Relaxed point defects in TlTb5Te4 (I4/m)

Each is one defect in a periodic cell, named by the atoms that it adds and removes. Nearby atoms may have rearranged, and its site needn't be the most stable one. Unless it was free, the lattice is the bulk crystal's, which may come from another functional.

One interstitial Ni atom (NiTb35Te28Tl7), relaxed in r2SCAN+rVV10 with the lattice free:
71
Lattice="0.0043 -9.7556 -0.0069 9.7529 -0.0043 -0.0013 14.633 -14.6246 21.5384" pbc="T T T"
Tl 0.012 -9.744 -0.004
Te 3.947 -7.817 0.005
Te 7.833 -5.811 0.004
Tb 4.885 -4.869 0.006
Te 1.937 -3.926 -0.002
Te 5.823 -1.92 0.002
Tb 2.846 -0.946 0.017
Tb 5.846 -11.786 3.067
Te 2.961 -10.687 3.086
Tb 9.764 -9.751 3.068
Te 6.817 -8.804 3.061
Tb 3.933 -7.705 3.073
Te 10.704 -6.8 3.064
Tb 7.723 -5.824 3.077
Tl 4.886 -4.866 3.083
Tb 11.801 -3.917 3.07
Te 8.82 -2.943 3.076
Te 11.692 -13.685 6.14
Te 5.828 -11.673 6.143
Tl 9.762 -9.749 6.137
Tb 6.921 -8.787 6.137
Te 13.697 -7.822 6.141
Tb 10.722 -6.91 6.14
Tb 8.805 -12.589 6.155
Tb 12.601 -10.707 6.163
Te 7.836 -5.811 6.157
Tb 4.886 -4.867 6.161
Tb 7.732 -15.58 9.239
Tl 14.644 -14.636 9.226
Tb 11.807 -13.668 9.22
Te 8.828 -12.693 9.225
Tb 15.592 -11.798 9.221
Te 12.709 -10.689 9.227
Tb 9.76 -9.744 9.214
Te 6.815 -8.811 9.189
Tb 13.685 -7.716 9.216
Te 10.704 -6.799 9.195
Tb 10.793 -16.648 12.234
Tb 16.631 -8.848 12.233
Te 13.719 -17.589 12.297
Te 17.595 -15.596 12.336
Tb 14.644 -14.637 12.303
Te 11.694 -13.672 12.303
Tb 8.796 -12.606 12.291
Te 15.577 -11.712 12.306
Tb 12.622 -10.712 12.295
Tl 9.774 -9.757 12.314
Ni 18.514 -17.505 13.865
Tb 19.572 -19.555 15.416
Te 16.604 -18.524 15.357
Tb 13.686 -17.453 15.387
Te 10.686 -16.547 15.363
Tl 14.609 -14.601 15.378
Tb 11.784 -13.661 15.389
Te 18.577 -12.68 15.386
Tb 15.605 -11.758 15.39
Te 12.741 -10.691 15.384
Tb 17.448 -15.493 15.47
Te 15.59 -21.424 18.453
Tb 12.614 -20.455 18.472
Tl 19.525 -19.497 18.477
Tb 16.683 -18.542 18.453
Te 13.708 -17.567 18.456
Tb 20.488 -16.664 18.46
Te 17.589 -15.559 18.503
Tb 14.631 -14.611 18.47
Te 21.441 -13.678 18.459
Tb 18.56 -12.583 18.481
Tb 21.558 -23.416 21.521
Tb 15.599 -21.528 21.524
Tb 23.436 -17.457 21.526
